Relaxed structures from a DFT study of anatase TiO2 with 2 Zn for Ti and 4 Ta for Ti in 12 formula units; lowest arrangement found, stress-free

They can include metastable forms, forms that only their symmetry keeps from distorting, and reference structures, such as a clean host or a free molecule. Many lattices were held, and may come from another functional. Learned potentials proposed many of the starting structures, and made any amorphous part.

A crystal, started in the anatase structure (Ta2Ti3ZnO12), loosely relaxed in PBEsol with the lattice free:
{"group": "Cc", "cell": {"a": 10.652, "b": 11.423, "c": 7.617, "beta": 111.13}, "sites": [["O", "4a", 0.113, 0.167, 0.2287], ["O", "4a", 0.1148, 0.1608, 0.7197], ["O", "4a", 0.1234, 0.4951, 0.2278], ["O", "4a", 0.2114, 0.3379, 0.0149], ["O", "4a", 0.2117, 0.3335, 0.5291], ["O", "4a", 0.224, 0.0032, 0.5275], ["O", "4a", 0.369, 0.4976, 0.6015], ["O", "4a", 0.374, 0.169, 0.6048], ["O", "4a", 0.3896, 0.1639, 0.109], ["O", "4a", 0.4437, 0.336, 0.391], ["O", "4a", 0.4586, 0.3374, 0.8952], ["O", "4a", 0.4656, 0.0004, 0.3984], ["Ta", "4a", 0.1688, 0.1642, 0.5006], ["Ta", "4a", 0.411, 0.3312, 0.1262], ["Ti", "4a", 0.1638, 0.4982, 0.9975], ["Ti", "4a", 0.4161, 0.3348, 0.6203], ["Ti", "4a", 0.4231, 0.0012, 0.1263], ["Zn", "4a", 0.1661, 0.164, 0.0022]]}

A crystal, started in the anatase structure (24 O, 4 Ta, 6 Ti and 2 Zn atoms), loosely relaxed in PBEsol with the lattice free:
36
Lattice="7.5972 0.0005 0.0108 1.9065 5.7026 4.9977 1.9057 -5.7059 5.0015" pbc="T T T"
Ta 7.613 0.033 0.106
O 3.85 0.01 2.026
O 7.56 -0.007 2.13
Ti 3.792 -1.961 2.42
Ti 7.702 -1.906 2.519
Ta 3.807 1.906 2.519
Ti 7.598 1.936 2.57
O 1.917 -1.888 2.684
O 5.692 -1.923 2.874
O 1.899 1.837 3.006
O 5.706 1.933 2.971
O 3.801 -1.977 4.396
O 7.578 -1.964 4.443
O 3.792 1.948 4.548
O 7.606 1.876 4.584
Zn 1.907 -1.912 4.942
Ta 5.669 -1.878 4.883
Ti 5.655 5.655 5.008
Ti 5.724 1.892 5.059
Ti 9.465 1.872 5.062
O 5.669 -0.004 5.252
O 5.747 3.815 5.393
O 5.688 -3.819 5.459
O 9.508 0.032 5.536
O 9.444 3.791 5.473
O 9.496 -3.808 5.619
O 5.726 1.929 6.937
O 5.663 -1.941 6.963
O 9.497 1.915 7.046
O 9.56 -1.922 7.294
Zn 5.714 0.005 7.493
Ta 9.499 -0.024 7.531
O 7.637 0.012 8.055
O 3.784 0.079 8.07
O 9.498 0.056 9.62
O 5.714 -0.017 9.751

A crystal, started in the anatase structure (Ta2Ti3ZnO12), loosely relaxed in PBEsol with the lattice free:
{"group": "P-1", "cell": {"a": 7.612, "b": 7.809, "c": 7.824, "alpha": 94.63, "beta": 104.1, "gamma": 104.09}, "sites": [["O", "2i", 0.0825, 0.5795, 0.7497], ["O", "2i", 0.0838, 0.2622, 0.0916], ["O", "2i", 0.084, 0.9212, 0.4179], ["O", "2i", 0.2016, 0.3322, 0.5007], ["O", "2i", 0.2069, 0.9891, 0.8195], ["O", "2i", 0.2071, 0.6712, 0.1718], ["O", "2i", 0.2833, 0.3251, 0.8172], ["O", "2i", 0.2859, 0.6672, 0.4988], ["O", "2i", 0.2936, 0.9892, 0.1663], ["O", "2i", 0.4053, 0.7294, 0.9117], ["O", "2i", 0.4136, 0.0838, 0.5733], ["O", "2i", 0.4275, 0.4325, 0.2675], ["Ta", "2i", 0.191, 0.7965, 0.9566], ["Ta", "2i", 0.1967, 0.4643, 0.3002], ["Ti", "2i", 0.1854, 0.123, 0.6269], ["Ti", "2i", 0.3126, 0.5305, 0.7146], ["Ti", "2i", 0.3128, 0.8852, 0.3797], ["Zn", "2i", 0.3158, 0.2119, 0.0416]]}

A crystal, started in the anatase structure (24 O, 4 Ta, 6 Ti and 2 Zn atoms), loosely relaxed in PBEsol with the lattice free:
36
Lattice="7.6205 -0.001 0.0076 1.9091 5.7162 4.98 1.9107 -5.7071 4.9681" pbc="T T T"
Ta 0.032 0.02 0.067
O 3.861 -0.007 2.007
O 7.585 0.03 2.096
Ti 3.791 -1.984 2.394
Ti 7.667 -1.949 2.457
Ta 3.792 1.897 2.484
Ti 7.625 1.921 2.564
O 1.892 1.885 2.758
O 1.917 -1.869 2.923
O 5.717 -1.923 2.886
O 5.725 1.956 2.867
O 3.862 1.948 4.447
O 3.796 -1.96 4.469
O 7.644 -1.881 4.497
O 7.562 1.97 4.455
Ti 1.913 -1.878 4.936
Ta 5.714 -1.841 4.9
Ti 5.728 1.935 4.94
Zn 9.511 1.907 4.96
Ti 5.681 5.691 4.975
O 5.702 0.029 5.213
O 5.779 -3.815 5.356
O 9.466 -3.768 5.416
O 5.69 3.836 5.41
O 9.537 -0.062 5.462
O 9.557 3.845 5.53
O 5.709 -1.919 6.904
O 5.715 1.963 6.916
O 9.557 -1.925 6.992
O 9.555 1.91 7.184
Zn 5.738 0.041 7.44
Ta 9.528 -0.001 7.464
O 3.795 -0.036 7.996
O 7.666 -0.043 7.99
O 9.533 -0.039 9.551
O 5.739 0.065 9.678

A crystal, started in the anatase structure (24 O, 4 Ta, 6 Ti and 2 Zn atoms), loosely relaxed in PBEsol with the lattice free:
36
Lattice="7.6208 0.0004 0.0058 1.9092 5.6916 4.9848 1.9086 -5.7022 4.9979" pbc="T T T"
Ta 7.64 0.011 0.097
O 3.852 0.009 2.034
O 7.583 -0.019 2.127
Ta 3.788 -1.949 2.441
Ti 7.626 1.937 2.549
Ta 3.808 1.959 2.464
Ti 7.634 -1.904 2.586
O 1.895 -1.894 2.753
O 5.715 -1.94 2.866
O 5.714 1.934 2.936
O 1.905 1.859 2.969
O 3.849 -1.989 4.429
O 7.561 -1.961 4.46
O 7.632 1.863 4.545
O 3.796 1.953 4.511
Ti 5.701 -1.892 4.904
Zn 9.519 -1.916 4.979
Ti 5.729 1.782 4.968
Ti 9.502 1.879 5.027
O 5.68 -0.021 5.162
O 5.704 -3.827 5.445
O 5.762 3.816 5.381
O 9.547 0.04 5.513
O 9.464 3.774 5.455
O 9.523 -3.822 5.6
O 5.687 -1.912 6.925
O 5.723 1.882 6.896
O 9.528 1.918 7.031
O 9.568 -1.917 7.257
Zn 5.72 -0.017 7.458
Ta 9.534 -0.015 7.508
O 7.657 0.02 8.021
O 3.79 0.063 8.048
O 9.527 0.043 9.593
O 5.722 -0.034 9.721
Ti 7.577 -0.035 9.943

A crystal, started in the anatase structure (Ta2Ti3ZnO12), relaxed in PBEsol with the lattice free:
{"group": "P-1", "cell": {"a": 7.608, "b": 7.81, "c": 7.818, "alpha": 93.81, "beta": 104.15, "gamma": 104.19}, "sites": [["O", "2i", 0.0768, 0.569, 0.7327], ["O", "2i", 0.0855, 0.918, 0.428], ["O", "2i", 0.0934, 0.2698, 0.0917], ["O", "2i", 0.2114, 0.0132, 0.8376], ["O", "2i", 0.2166, 0.6826, 0.1857], ["O", "2i", 0.2179, 0.3369, 0.5066], ["O", "2i", 0.2872, 0.3305, 0.8265], ["O", "2i", 0.2966, 0.0163, 0.1842], ["O", "2i", 0.2992, 0.668, 0.5055], ["O", "2i", 0.4146, 0.0796, 0.581], ["O", "2i", 0.415, 0.7323, 0.9091], ["O", "2i", 0.4184, 0.4235, 0.2479], ["Ta", "2i", 0.1885, 0.4694, 0.2978], ["Ta", "2i", 0.3136, 0.209, 0.0432], ["Ti", "2i", 0.1868, 0.1196, 0.6248], ["Ti", "2i", 0.3071, 0.5399, 0.7101], ["Ti", "2i", 0.3149, 0.8843, 0.3782], ["Zn", "2i", 0.1893, 0.7913, 0.9595]]}

A crystal, started in the anatase structure (Ta2Ti3ZnO12), relaxed in r2SCAN+rVV10 with the lattice free:
{"group": "P-1", "cell": {"a": 7.62, "b": 7.796, "c": 7.807, "alpha": 94.24, "beta": 104.19, "gamma": 104.23}, "sites": [["O", "2i", 0.077, 0.5695, 0.7323], ["O", "2i", 0.0853, 0.9172, 0.4269], ["O", "2i", 0.093, 0.2679, 0.0905], ["O", "2i", 0.2106, 0.0119, 0.836], ["O", "2i", 0.2154, 0.6805, 0.1847], ["O", "2i", 0.2175, 0.3361, 0.5056], ["O", "2i", 0.2875, 0.3316, 0.8275], ["O", "2i", 0.2965, 0.016, 0.1837], ["O", "2i", 0.2996, 0.6685, 0.5062], ["O", "2i", 0.4152, 0.0803, 0.582], ["O", "2i", 0.4162, 0.7339, 0.9106], ["O", "2i", 0.4185, 0.4239, 0.2485], ["Ta", "2i", 0.1876, 0.4683, 0.2974], ["Ta", "2i", 0.3131, 0.2079, 0.0424], ["Ti", "2i", 0.1867, 0.1197, 0.6245], ["Ti", "2i", 0.3078, 0.5406, 0.7107], ["Ti", "2i", 0.315, 0.8837, 0.3773], ["Zn", "2i", 0.1894, 0.791, 0.9597]]}

A crystal, started in the anatase structure (Ta2Ti3ZnO12), relaxed in LDA with the lattice free:
{"group": "P-1", "cell": {"a": 7.547, "b": 7.746, "c": 7.759, "alpha": 93.82, "beta": 104.16, "gamma": 104.22}, "sites": [["O", "2i", 0.0779, 0.5701, 0.733], ["O", "2i", 0.0852, 0.917, 0.428], ["O", "2i", 0.0921, 0.2686, 0.0905], ["O", "2i", 0.211, 0.0112, 0.8366], ["O", "2i", 0.2163, 0.6824, 0.1845], ["O", "2i", 0.2184, 0.3367, 0.5065], ["O", "2i", 0.2867, 0.3298, 0.8256], ["O", "2i", 0.2963, 0.0149, 0.184], ["O", "2i", 0.2995, 0.6683, 0.5053], ["O", "2i", 0.4145, 0.7326, 0.91], ["O", "2i", 0.4147, 0.0803, 0.5806], ["O", "2i", 0.4186, 0.4227, 0.2474], ["Ta", "2i", 0.1879, 0.4687, 0.2968], ["Ta", "2i", 0.3133, 0.2076, 0.0423], ["Ti", "2i", 0.1866, 0.1195, 0.6245], ["Ti", "2i", 0.3078, 0.5399, 0.7099], ["Ti", "2i", 0.315, 0.8836, 0.3789], ["Zn", "2i", 0.1896, 0.7911, 0.9597]]}
